Relaxed point defects in Ba2La3Si3O12F (P63/m)

Each is one defect in a periodic cell, named by the atoms that it adds and removes. Nearby atoms may have rearranged, and its site needn't be the most stable one. Unless it was free, the lattice is the bulk crystal's, which may come from another functional.

Ba in place of one F atom (Ba9F3La12O48Si12, charge +3), relaxed in r2SCAN:
84
Lattice="4.9683 -8.6054 0 -4.9683 -8.6054 0 0 0 -14.7902" pbc="T T T"
Ba 4.965 -8.602 -14.357
O 0.658 -14.639 -14.212
O -3.08 -10.464 -14.215
O 2.41 -9.317 -14.22
O 1.658 -12.482 -12.952
O -1.695 -12.394 -12.952
Si 1.554 -14.123 -12.939
Si -3.072 -11.497 -12.941
O 0.052 -9.539 -12.947
Si 1.52 -8.799 -12.942
O 1.24 -7.202 -12.917
O -1.896 -6.085 -12.913
O 0.655 -3.935 -12.914
La -1.941 -8.511 -12.792
La 3.366 -6.028 -12.788
La -1.422 -2.67 -12.785
O 0.646 -14.612 -11.666
O -3.058 -10.464 -11.67
O 2.414 -9.327 -11.674
Ba 0.001 -11.478 -11.025
Ba -0.002 -5.74 -10.933
O -1.956 -7.787 -10.544
O 2.749 -6.404 -10.542
O -0.796 -3.023 -10.542
O -0.576 -13.309 -9.274
O 1.878 -11.051 -9.278
O -1.304 -10.06 -9.278
F 0 -0.001 -9.329
La 1.188 -15.04 -9.182
La -3.683 -10.721 -9.183
La 2.494 -8.66 -9.182
Si -1.244 -8.447 -9.207
O 0.28 -7.874 -9.159
Si 2.965 -5.458 -9.204
O -1.99 -4.913 -9.154
O 1.705 -4.426 -9.157
Si -1.724 -3.307 -9.204
O -2.149 -7.892 -7.961
O 2.937 -6.519 -7.958
O -0.791 -2.798 -7.959
Ba 0 -11.473 -7.385
Ba 0.001 -5.738 -7.378
O 0.784 -14.395 -6.852
O -2.919 -10.694 -6.853
O 2.136 -9.335 -6.852
Si 1.718 -13.916 -5.591
O -1.694 -12.752 -5.614
O 1.956 -12.303 -5.616
Si -2.972 -11.74 -5.59
O -0.259 -9.364 -5.615
Si 1.257 -8.766 -5.59
La -2.467 -8.545 -5.575
La 3.664 -6.468 -5.573
La -1.197 -2.196 -5.574
F 4.968 -8.604 -5.512
O 1.287 -7.15 -5.536
O -1.867 -6.144 -5.538
O 0.583 -3.918 -5.537
O 0.786 -14.287 -4.28
O -2.829 -10.747 -4.279
O 2.046 -9.388 -4.28
Ba 0.001 -11.473 -3.792
Ba -0.001 -5.737 -3.686
O -2.118 -7.84 -3.139
O 2.88 -6.52 -3.138
O -0.76 -2.855 -3.137
La 1.275 -14.903 -2.045
La -3.604 -10.87 -2.041
La 2.328 -8.655 -2.043
F -0.001 -0.003 -2.041
O -0.571 -13.313 -1.858
O 1.881 -11.046 -1.86
O -1.309 -10.059 -1.857
Si -1.344 -8.441 -1.823
O 0.177 -7.83 -1.77
Si 3.014 -5.548 -1.821
O -1.905 -4.845 -1.766
O 1.723 -4.54 -1.765
Si -1.67 -3.223 -1.821
O -2.209 -7.882 -0.529
O 2.966 -6.578 -0.527
O -0.754 -2.754 -0.526
Ba 0.005 -11.473 -0.076
Ba -0.004 -5.738 -0.04

Ba in place of one F atom (Ba9F3La12O48Si12, charge -1, atomic moments summing to 1.4 μB), loosely relaxed in r2SCAN:
84
Lattice="4.9683 -8.6054 0 -4.9683 -8.6054 0 0 0 -14.7902" pbc="T T T"
Ba -0.002 -5.736 -14.747
Ba -0.006 -0.009 -14.689
O 0.743 -14.495 -14.182
O -2.973 -10.614 -14.192
O 2.23 -9.337 -14.187
O -1.654 -12.651 -13.04
O 1.836 -12.319 -13.045
O -0.195 -9.447 -13.045
Si 1.648 -13.939 -12.933
Si -2.957 -11.666 -12.934
Si 1.31 -8.814 -12.934
O 1.247 -7.195 -12.875
O -1.878 -6.074 -12.868
O 0.645 -3.933 -12.866
La -1.258 -2.333 -12.75
La -2.328 -8.526 -12.749
La 3.586 -6.356 -12.748
O 0.761 -14.211 -11.577
O -2.739 -10.758 -11.582
O 1.979 -9.45 -11.574
Ba -0.001 -11.473 -11.109
Ba 0.002 -5.739 -10.995
O -2.015 -7.805 -10.461
O 2.8 -6.458 -10.457
O -0.781 -2.95 -10.456
La 1.155 -15.067 -9.269
La -3.689 -10.677 -9.27
La 2.534 -8.682 -9.271
O -0.607 -13.291 -9.219
O 1.874 -11.095 -9.216
O -1.271 -10.041 -9.215
Si -1.216 -8.43 -9.165
O 0.306 -7.849 -9.163
Si 2.939 -5.445 -9.166
O -1.977 -4.949 -9.169
O 1.676 -4.416 -9.174
Si -1.724 -3.34 -9.165
F 0 -0.001 -8.615
O -2.06 -7.843 -7.891
O 2.849 -6.46 -7.886
O -0.798 -2.905 -7.888
Ba -0.001 -11.475 -7.4
Ba 0.004 -5.734 -7.381
O 0.785 -14.377 -6.876
O -2.911 -10.699 -6.877
O 2.124 -9.344 -6.877
Si 1.702 -13.91 -5.601
O -1.679 -12.739 -5.61
O 1.941 -12.295 -5.609
Si -2.959 -11.727 -5.601
O -0.259 -9.384 -5.611
Si 1.259 -8.783 -5.603
F 4.968 -8.603 -5.584
La -2.472 -8.533 -5.569
La 3.656 -6.477 -5.569
La -1.183 -2.197 -5.57
O 1.266 -7.169 -5.541
O -1.872 -6.118 -5.541
O 0.609 -3.925 -5.537
O 0.762 -14.3 -4.308
O -2.828 -10.716 -4.309
O 2.068 -9.403 -4.31
Ba 0 -11.473 -3.773
Ba 0.002 -5.737 -3.671
O -2.042 -7.807 -3.185
O 2.814 -6.461 -3.192
O -0.776 -2.93 -3.184
F -0.002 -17.203 -2.625
La 1.229 -14.952 -1.99
La -3.625 -10.806 -1.996
La 2.391 -8.667 -1.997
O -0.609 -13.286 -1.897
O 1.879 -11.088 -1.895
O -1.271 -10.036 -1.898
Si -1.306 -8.417 -1.844
O 0.208 -7.801 -1.775
Si 2.978 -5.526 -1.846
O -1.895 -4.885 -1.777
O 1.682 -4.529 -1.765
Si -1.671 -3.265 -1.842
O -2.205 -7.871 -0.584
O 2.967 -6.587 -0.593
O -0.747 -2.766 -0.581
Ba -0.006 -11.467 -0.031

Ba in place of one F atom (Ba9F3La12O48Si12, charge -3), loosely relaxed in r2SCAN:
84
Lattice="4.9683 -8.6054 0 -4.9683 -8.6054 0 0 0 -14.7902" pbc="T T T"
Ba 0.008 -5.744 -14.759
Ba 4.958 -8.61 -14.675
O 0.757 -14.43 -14.225
O -2.948 -10.643 -14.225
O 2.176 -9.362 -14.222
O -1.628 -12.642 -13.045
O 1.826 -12.296 -13.034
O -0.208 -9.465 -13.047
Si 1.646 -13.917 -12.95
Si -2.938 -11.67 -12.95
Si 1.296 -8.832 -12.949
O 1.226 -7.214 -12.866
O -1.879 -6.048 -12.867
O 0.672 -3.947 -12.862
La -2.368 -8.51 -12.761
La 3.598 -6.39 -12.755
La -1.226 -2.303 -12.766
O 0.766 -14.196 -11.586
O -2.727 -10.768 -11.588
O 1.954 -9.465 -11.577
Ba -0.003 -11.473 -11.123
Ba 0.004 -5.738 -11.021
O -2.017 -7.793 -10.438
O 2.796 -6.473 -10.428
O -0.771 -2.939 -10.43
La 1.137 -15.096 -9.31
La -3.702 -10.645 -9.31
La 2.569 -8.69 -9.314
O -0.617 -13.287 -9.22
O 1.874 -11.111 -9.214
O -1.26 -10.032 -9.216
Si -1.203 -8.421 -9.158
O 0.319 -7.843 -9.165
Si 2.928 -5.44 -9.158
O -1.974 -4.962 -9.177
O 1.668 -4.408 -9.179
Si -1.723 -3.353 -9.156
F 0.001 -0.001 -8.508
O -2.03 -7.843 -7.87
O 2.836 -6.432 -7.86
O -0.814 -2.932 -7.862
Ba -0.004 -11.476 -7.411
Ba 0.006 -5.735 -7.382
O 0.785 -14.368 -6.897
O -2.899 -10.707 -6.898
O 2.116 -9.348 -6.896
Si 1.689 -13.907 -5.611
O -1.672 -12.73 -5.604
O 1.923 -12.291 -5.606
Si -2.953 -11.716 -5.61
O -0.255 -9.395 -5.611
Si 1.264 -8.794 -5.612
F 4.967 -8.605 -5.588
La -2.474 -8.53 -5.546
O 1.257 -7.18 -5.542
La 3.657 -6.48 -5.544
O -1.876 -6.101 -5.542
O 0.623 -3.927 -5.539
La -1.185 -2.198 -5.545
O 0.739 -14.314 -4.336
O -2.828 -10.687 -4.338
O 2.087 -9.416 -4.336
Ba -0.004 -11.473 -3.738
Ba 0.005 -5.738 -3.649
O -2.034 -7.816 -3.179
O 2.818 -6.458 -3.18
O -0.786 -2.932 -3.176
F 0.001 -17.201 -2.682
La 1.196 -14.996 -1.962
La -3.651 -10.752 -1.968
La 2.451 -8.679 -1.972
O -0.636 -13.277 -1.897
O 1.878 -11.124 -1.899
O -1.251 -10.022 -1.897
Si -1.283 -8.404 -1.83
O 0.229 -7.786 -1.8
Si 2.952 -5.515 -1.829
O -1.878 -4.915 -1.8
O 1.652 -4.525 -1.79
Si -1.67 -3.295 -1.828
O -2.121 -7.835 -0.544
O 2.895 -6.53 -0.544
O -0.765 -2.848 -0.537
Ba -0.003 -11.466 -0.043

Ba in place of one F atom (Ba9F3La12O48Si12, charge +2, atomic moments summing to 0.4 μB), relaxed in r2SCAN:
84
Lattice="4.9683 -8.6054 0 -4.9683 -8.6054 0 0 0 -14.7902" pbc="T T T"
Ba -0.003 -5.74 -14.754
Ba 4.947 -8.62 -14.664
O 0.704 -14.613 -14.154
O -3.089 -10.509 -14.148
O 2.373 -9.295 -14.145
O -1.705 -12.581 -13.065
O 1.817 -12.393 -13.057
O -0.11 -9.446 -13.062
Si 1.627 -14.021 -12.927
Si -3.022 -11.611 -12.927
Si 1.39 -8.792 -12.924
O 1.276 -7.177 -12.885
O -1.884 -6.124 -12.882
O 0.607 -3.918 -12.882
La -2.182 -8.542 -12.74
La 3.52 -6.221 -12.737
La -1.336 -2.449 -12.724
O 0.726 -14.3 -11.588
O -2.816 -10.693 -11.586
O 2.079 -9.43 -11.58
Ba -0.004 -11.474 -11.085
Ba 0 -5.743 -10.958
O -2.015 -7.812 -10.493
O 2.802 -6.446 -10.494
O -0.789 -2.961 -10.49
La 1.181 -15.017 -9.196
O -0.598 -13.288 -9.232
O 1.868 -11.087 -9.232
La -3.657 -10.73 -9.196
O -1.276 -10.052 -9.231
La 2.47 -8.679 -9.197
Si -1.246 -8.44 -9.174
O 0.27 -7.843 -9.151
Si 2.96 -5.464 -9.176
O -1.96 -4.925 -9.152
O 1.685 -4.45 -9.157
Si -1.72 -3.315 -9.172
F -0.003 -0.004 -9.157
O -2.128 -7.871 -7.918
O 2.906 -6.51 -7.917
O -0.785 -2.836 -7.917
Ba -0.001 -11.474 -7.387
Ba 0.002 -5.737 -7.377
O 0.788 -14.385 -6.85
O -2.917 -10.7 -6.852
O 2.125 -9.34 -6.856
Si 1.72 -13.907 -5.591
O -1.686 -12.753 -5.61
O 1.956 -12.295 -5.61
Si -2.965 -11.745 -5.591
O -0.266 -9.37 -5.609
Si 1.248 -8.769 -5.596
F 4.967 -8.604 -5.557
La -2.472 -8.533 -5.577
La 3.659 -6.475 -5.581
La -1.184 -2.197 -5.581
O 1.274 -7.157 -5.532
O -1.863 -6.129 -5.531
O 0.596 -3.926 -5.527
O 0.79 -14.278 -4.279
O -2.818 -10.753 -4.28
O 2.039 -9.39 -4.287
Ba 0.002 -11.473 -3.799
Ba -0.002 -5.737 -3.674
O -2.063 -7.805 -3.173
O 2.823 -6.486 -3.181
O -0.76 -2.902 -3.177
F -4.943 -8.582 -2.399
La 1.295 -14.878 -2.052
La -3.592 -10.895 -2.058
La 2.303 -8.648 -2.069
O -0.575 -13.312 -1.883
O 1.883 -11.042 -1.882
O -1.31 -10.057 -1.876
Si -1.351 -8.438 -1.836
Si 3.017 -5.558 -1.839
Si -1.661 -3.208 -1.839
O 0.169 -7.826 -1.735
O -1.886 -4.829 -1.729
O 1.723 -4.555 -1.724
O -2.291 -7.902 -0.593
O 3.037 -6.65 -0.604
O -0.727 -2.652 -0.599
Ba 0.006 -11.476 -0.054

Ba in place of one F atom (Ba9F3La12O48Si12, charge -2, atomic moments summing to 0.7 μB), loosely relaxed in r2SCAN:
84
Lattice="4.9683 -8.6054 0 -4.9683 -8.6054 0 0 0 -14.7902" pbc="T T T"
Ba 4.945 -8.608 -14.686
Ba 0.013 -5.743 -14.75
O 0.751 -14.443 -14.196
O -2.99 -10.621 -14.181
O 2.172 -9.364 -14.233
O -1.652 -12.663 -13.041
O 1.839 -12.291 -13.037
O -0.209 -9.466 -13.049
Si 1.295 -8.829 -12.959
Si 1.658 -13.912 -12.938
Si -2.952 -11.679 -12.93
O 1.244 -7.209 -12.884
O -1.871 -6.051 -12.87
O 0.648 -3.942 -12.857
La -1.244 -2.312 -12.757
La -2.332 -8.508 -12.747
La 3.618 -6.386 -12.743
O 0.778 -14.198 -11.58
O -2.736 -10.772 -11.576
O 1.974 -9.455 -11.595
Ba -0.002 -11.471 -11.12
Ba 0.006 -5.739 -11
O 2.787 -6.451 -10.452
O -2.004 -7.786 -10.442
O -0.777 -2.944 -10.442
La 1.147 -15.086 -9.286
La -3.701 -10.653 -9.288
La 2.561 -8.686 -9.298
O -0.61 -13.29 -9.224
O 1.874 -11.099 -9.222
O -1.267 -10.035 -9.217
Si -1.201 -8.424 -9.157
O 0.322 -7.849 -9.162
Si 2.932 -5.437 -9.165
O -1.977 -4.955 -9.174
O 1.672 -4.405 -9.172
Si -1.726 -3.346 -9.162
F 0.001 -0.001 -8.51
O -2.037 -7.842 -7.876
O 2.844 -6.448 -7.882
O -0.808 -2.92 -7.876
Ba -0.001 -11.478 -7.405
Ba 0.003 -5.733 -7.385
O 0.787 -14.379 -6.881
O -2.907 -10.696 -6.876
O 2.118 -9.35 -6.891
Si 1.696 -13.914 -5.6
O -1.679 -12.736 -5.608
O 1.934 -12.299 -5.604
Si -2.957 -11.722 -5.601
O -0.262 -9.384 -5.612
Si 1.26 -8.791 -5.613
La -2.479 -8.531 -5.561
La 3.66 -6.484 -5.563
La -1.187 -2.194 -5.567
F -0.002 -0.002 -5.571
O 1.263 -7.177 -5.545
O -1.872 -6.114 -5.532
O 0.615 -3.926 -5.534
O 0.751 -14.314 -4.317
O -2.826 -10.708 -4.312
O 2.071 -9.42 -4.33
Ba -0.003 -11.469 -3.77
Ba 0.008 -5.741 -3.661
O -2.058 -7.825 -3.165
O 2.8 -6.444 -3.206
O -0.784 -2.932 -3.187
F 4.921 -8.574 -2.664
La 1.225 -14.968 -1.972
La -3.643 -10.781 -1.988
La 2.402 -8.683 -1.994
O -0.613 -13.282 -1.91
O 1.873 -11.123 -1.9
O -1.265 -10.03 -1.879
Si 2.971 -5.518 -1.854
Si -1.293 -8.41 -1.824
O 0.218 -7.786 -1.798
O -1.874 -4.91 -1.786
O 1.68 -4.518 -1.768
Si -1.672 -3.289 -1.843
O 2.966 -6.576 -0.602
O -0.749 -2.801 -0.577
O -2.136 -7.837 -0.543
Ba -0.005 -11.477 -0.02

Ba in place of one O atom (Ba9F4La12O47Si12, charge +2), relaxed in r2SCAN:
84
Lattice="4.9683 -8.6054 0 -4.9683 -8.6054 0 0 0 -14.7902" pbc="T T T"
Ba 4.946 -8.605 -14.761
Ba 0.061 -5.719 -14.733
O 0.741 -14.597 -14.161
O 2.341 -9.315 -14.159
O -0.145 -9.406 -13.052
O -1.723 -12.649 -13.034
O 1.909 -12.407 -13.042
Si -3.012 -11.569 -13.017
Si 1.686 -14.028 -12.934
Si 1.375 -8.79 -12.93
O 1.322 -7.17 -12.884
O -1.849 -6.181 -12.906
O 0.599 -3.902 -12.878
La -2.261 -8.565 -12.662
La 3.583 -6.268 -12.694
La -1.276 -2.376 -12.69
F -4.955 -8.612 -12.281
O 0.792 -14.32 -11.588
O -2.797 -10.72 -11.585
O 2.068 -9.43 -11.586
Ba 0.006 -11.485 -11.106
Ba 0.027 -5.74 -10.971
O -2.007 -7.818 -10.472
O 2.832 -6.477 -10.474
O -0.776 -2.954 -10.474
La 1.197 -15.029 -9.195
O -0.581 -13.303 -9.237
O 1.877 -11.103 -9.232
La -3.64 -10.75 -9.212
O -1.251 -10.061 -9.238
La 2.488 -8.699 -9.198
F -4.949 -8.624 -9.166
Si -1.219 -8.451 -9.166
O 0.294 -7.852 -9.153
Si 2.978 -5.482 -9.166
O -1.942 -4.939 -9.154
Si -1.709 -3.327 -9.165
O 1.7 -4.474 -9.147
O -2.097 -7.884 -7.907
O 2.93 -6.527 -7.906
O -0.776 -2.851 -7.907
Ba 0.011 -11.494 -7.389
Ba 0.01 -5.757 -7.379
O -2.887 -10.734 -6.874
O 0.805 -14.418 -6.847
O 2.133 -9.36 -6.85
Si 1.732 -13.93 -5.589
O -1.67 -12.783 -5.612
O 1.964 -12.318 -5.613
Si -2.949 -11.776 -5.615
O -0.263 -9.392 -5.61
Si 1.251 -8.791 -5.593
La -2.464 -8.551 -5.589
La 3.665 -6.506 -5.575
La -1.179 -2.219 -5.584
F 0.011 -0.027 -5.59
O 1.277 -7.179 -5.53
O -1.852 -6.151 -5.517
O 0.611 -3.951 -5.533
O 0.802 -14.3 -4.275
O -2.807 -10.77 -4.31
O 2.031 -9.412 -4.277
Ba 0.014 -11.503 -3.802
Ba 0.009 -5.768 -3.665
O -2.072 -7.862 -3.16
O 2.812 -6.513 -3.184
O -0.754 -2.967 -3.203
F 4.946 -8.631 -2.468
La 1.324 -14.877 -2.056
La -3.591 -10.912 -2.135
La 2.249 -8.67 -2.048
O -0.55 -13.349 -1.89
O 1.897 -11.077 -1.886
O -1.297 -10.123 -1.865
Si 3.032 -5.58 -1.85
Si -1.38 -8.502 -1.814
Si -1.64 -3.229 -1.844
O 0.117 -7.851 -1.677
O -1.859 -4.851 -1.697
O 1.751 -4.558 -1.75
O -2.403 -8.056 -0.598
O 3.046 -6.675 -0.616
O -0.686 -2.623 -0.641
Ba 0.042 -11.528 -0.016

Ba in place of one O atom (Ba9F4La12O47Si12, charge +4), loosely relaxed in r2SCAN:
84
Lattice="4.9683 -8.6054 0 -4.9683 -8.6054 0 0 0 -14.7902" pbc="T T T"
O 2.196 -9.435 -14.264
O -2.609 -10.763 -14.239
O 0.676 -15.289 -13.703
Ba -1.688 -13.595 -13.714
O 1.095 -12.569 -13.289
La 3.295 -11.437 -13.067
Si -3.503 -11.092 -12.951
Si 1.574 -8.65 -12.974
La -2.216 -8.306 -13.011
O 0.71 -3.886 -13.01
F 0.292 -1.207 -13.037
O -0.035 -8.911 -12.898
O 1.928 -7.07 -12.91
O -1.923 -5.687 -12.91
Si 1.431 -14.105 -12.832
La 4.182 -7.659 -11.868
O 2.407 -9.359 -11.727
O -2.739 -10.63 -11.631
O 0.711 -14.339 -11.384
Ba 0.119 -5.761 -11.051
Ba -0.085 -11.375 -11.043
O -0.861 -3.011 -10.751
O -2.021 -7.746 -10.64
O 2.933 -6.485 -10.427
F -0.003 -17.086 -9.745
O 1.797 -11.077 -9.375
Si -1.713 -3.199 -9.351
O -1.331 -10.003 -9.276
Si -1.275 -8.389 -9.309
O 0.279 -7.873 -9.272
O -0.617 -13.2 -9.169
La -3.644 -10.74 -9.193
O 1.67 -4.469 -9.234
Si 2.984 -5.441 -9.143
O -1.831 -4.806 -9.097
La 1.302 -14.822 -9.035
La 2.436 -8.731 -8.941
O -0.867 -2.399 -8.178
O -2.123 -7.814 -8.019
O 2.872 -6.481 -7.881
Ba 0.035 -5.821 -7.385
Ba -0.043 -11.39 -7.309
O -2.877 -10.685 -6.907
O 0.736 -14.236 -6.791
O 1.985 -9.357 -6.778
F -0.036 -17.134 -5.741
O 0.505 -3.88 -5.69
Si -3.058 -11.679 -5.604
La -2.493 -8.515 -5.579
O -1.906 -6.124 -5.609
Si 1.714 -13.847 -5.524
O -1.765 -12.665 -5.493
O 1.972 -12.24 -5.538
O 1.288 -7.133 -5.464
La 3.663 -6.395 -5.546
La -1.199 -2.142 -5.546
O -0.292 -9.337 -5.414
Si 1.226 -8.743 -5.443
O -3.135 -10.622 -4.344
O 0.807 -14.241 -4.205
O 2.141 -9.343 -4.222
Ba -0.098 -5.672 -3.773
Ba 0 -11.509 -3.721
O -2.194 -7.717 -3.191
O 3.169 -6.46 -3.204
O -0.818 -2.868 -3.127
O -1.453 -9.996 -2.067
La 2.531 -8.638 -1.959
Si -1.319 -8.385 -1.99
O 0.243 -7.923 -1.971
O 1.682 -4.453 -2.024
La 1.238 -2.148 -1.995
La 1.144 -15.012 -1.946
Si 2.949 -5.47 -1.947
O -2.006 -4.934 -1.852
O 1.869 -11.055 -1.849
F -4.941 -8.611 -1.827
Si -1.743 -3.322 -1.849
O -0.659 -13.271 -1.491
O 2.597 -6.515 -0.729
O -1.984 -7.823 -0.574
O -0.815 -3.014 -0.512
Ba 0.011 -10.816 -0.162
Ba -0.042 -5.824 -0.168

Ba in place of one O atom (Ba9F4La12O47Si12, charge -2, atomic moments summing to 1.1 μB), relaxed in r2SCAN:
84
Lattice="4.9683 -8.6054 0 -4.9683 -8.6054 0 0 0 -14.7902" pbc="T T T"
Ba -0.091 -11.571 -14.762
Ba -0.031 -5.632 -14.783
O 0.761 -14.412 -14.173
O 2.4 -9.191 -14.087
O -0.127 -9.46 -13.015
La 3.624 -6.479 -12.999
Si 1.657 -13.96 -12.877
O -1.695 -12.772 -12.852
O 1.806 -12.33 -12.867
Si -2.915 -11.61 -12.92
Si 1.351 -8.773 -12.891
O 1.213 -7.161 -12.862
O -1.853 -6.064 -12.848
O 0.635 -3.863 -12.814
La -2.272 -8.525 -12.723
La -1.291 -2.366 -12.689
F -4.941 -8.57 -12.436
O 0.778 -14.403 -11.568
O -2.734 -10.755 -11.464
O 2.039 -9.383 -11.524
Ba -0.024 -11.516 -11.068
Ba 0.087 -5.718 -10.994
O 2.884 -6.516 -10.5
O -1.998 -7.827 -10.439
O -0.719 -2.937 -10.407
F -4.923 -8.667 -9.262
La 1.196 -15.05 -9.199
O -0.566 -13.314 -9.202
O 1.919 -11.117 -9.194
La -3.589 -10.773 -9.212
O -1.17 -10.036 -9.166
La 2.5 -8.673 -9.201
Si 3.01 -5.532 -9.19
O -1.919 -4.953 -9.151
Si -1.198 -8.426 -9.134
O 0.299 -7.784 -9.107
O 1.728 -4.52 -9.139
Si -1.668 -3.342 -9.13
O -2.099 -7.882 -7.881
O 2.977 -6.584 -7.929
O -0.742 -2.92 -7.847
Ba 0.083 -11.515 -7.343
Ba 0.04 -5.706 -7.321
O 0.854 -14.373 -6.873
O -2.847 -10.8 -6.922
O 2.122 -9.337 -6.852
F -4.942 -8.573 -6.134
O -1.656 -12.955 -5.843
Si -2.82 -11.844 -5.665
Si 1.736 -13.958 -5.561
O 2.02 -12.352 -5.562
O -0.226 -9.37 -5.595
Si 1.277 -8.762 -5.566
La -2.483 -8.62 -5.563
O 1.278 -7.145 -5.53
La 3.702 -6.591 -5.482
O -1.856 -6.204 -5.5
La -1.137 -2.145 -5.508
O 0.698 -3.894 -5.389
O -2.286 -10.902 -4.439
O 0.77 -14.351 -4.292
O 2.115 -9.336 -4.276
Ba 0.162 -11.489 -3.685
Ba -0.075 -5.759 -3.601
F 4.733 -8.376 -3.137
O -2.2 -8.012 -3.086
O 2.729 -6.393 -3.147
O -0.952 -2.973 -3.114
La -3.725 -10.584 -2.688
O 1.62 -4.27 -2.024
La 1.086 -15.096 -1.92
O -0.643 -13.293 -1.885
La 2.48 -8.534 -1.872
Si 2.838 -5.338 -1.886
O -1.319 -10.132 -1.798
Si -1.338 -8.518 -1.758
O 0.161 -7.857 -1.802
O -2.132 -4.914 -1.827
O 1.834 -10.973 -1.732
Si -1.803 -3.303 -1.74
O 2.583 -6.23 -0.531
O -2.126 -7.935 -0.43
O -0.961 -3.082 -0.358
Ba 0.394 -0.822 -0.098

Ba in place of one O atom (Ba9F4La12O47Si12, charge -4, atomic moments summing to 1 μB), loosely relaxed in r2SCAN:
84
Lattice="4.9683 -8.6054 0 -4.9683 -8.6054 0 0 0 -14.7902" pbc="T T T"
Ba 0.81 -11.411 -14.711
Ba -2.3 -12.431 -14.462
O -3.62 -10.195 -14.535
O 2.237 -9.23 -14.365
O 1.092 -14.152 -14.34
F 0.085 -16.835 -13.302
La -0.705 -2.028 -13.067
La -2.405 -8.829 -12.986
Si 1.483 -8.648 -13.01
O 1.386 -7.026 -13.015
O 0.031 -9.356 -12.896
O -1.787 -6.325 -12.891
Si -3.074 -5.341 -12.919
O 2.355 -12.374 -12.828
O 0.713 -3.911 -12.776
La 3.745 -6.62 -12.305
Si -3.029 -11.733 -11.76
O 2.507 -9.056 -11.79
O 0.892 -14.296 -11.662
O -3.794 -10.166 -11.565
Ba 0.095 -11.581 -11.183
Ba -0.064 -5.695 -11.014
F -0.329 -16.589 -10.363
O -2.122 -7.862 -10.449
O 2.481 -6.349 -10.362
O -0.832 -2.932 -10.412
O -0.602 -13.398 -9.262
O -1.307 -10.135 -9.313
O 0.284 -7.943 -9.26
O 1.816 -11.065 -9.236
La 2.549 -8.69 -9.202
Si -1.244 -8.519 -9.243
O -2.1 -4.963 -9.2
Si -1.807 -3.359 -9.198
La -3.801 -6.59 -9.1
Si 2.902 -5.457 -9.052
La 1.186 -2.181 -9.132
O 1.715 -4.457 -8.62
O -1.968 -7.936 -7.873
O 3.027 -6.632 -7.909
O -0.931 -3.048 -7.847
Ba -0.043 -11.519 -7.405
Ba -0.15 -5.812 -7.408
O 1.923 -9.469 -6.889
O 0.828 -14.383 -6.766
O -2.771 -10.782 -6.823
La -1.189 -2.129 -5.656
O -1.686 -12.905 -5.587
Si -2.927 -11.846 -5.585
Si 1.183 -8.81 -5.587
La -2.623 -8.649 -5.592
O 1.231 -7.196 -5.647
La 3.761 -6.704 -5.632
O 0.593 -3.949 -5.6
O 1.932 -12.327 -5.472
O -0.327 -9.404 -5.466
Si 1.699 -13.938 -5.445
O -1.899 -6.202 -5.418
F 0.029 -0.14 -4.586
O -2.77 -10.833 -4.297
O 2.111 -9.311 -4.334
O 0.753 -14.371 -4.183
Ba 0.078 -5.75 -3.763
Ba -0.129 -11.543 -3.7
O 2.891 -6.561 -3.334
O -0.709 -2.868 -3.293
O -2.363 -8.241 -3.001
O 1.926 -11.09 -2.154
O 1.764 -4.393 -2.225
O 0.178 -7.915 -2.068
Si 2.938 -5.521 -2.084
O -1.933 -4.954 -2.105
Si -1.67 -3.341 -2.07
La -3.771 -10.533 -2.032
La 2.427 -8.621 -1.977
O -0.593 -13.4 -1.852
La 1.216 -15.048 -1.781
Si -1.292 -8.568 -1.793
F 4.822 -8.478 -1.752
O -1.21 -10.181 -1.578
O 2.612 -6.467 -0.792
O -0.878 -2.997 -0.691
O -1.945 -7.769 -0.529
Ba -0.128 -5.785 -0.029
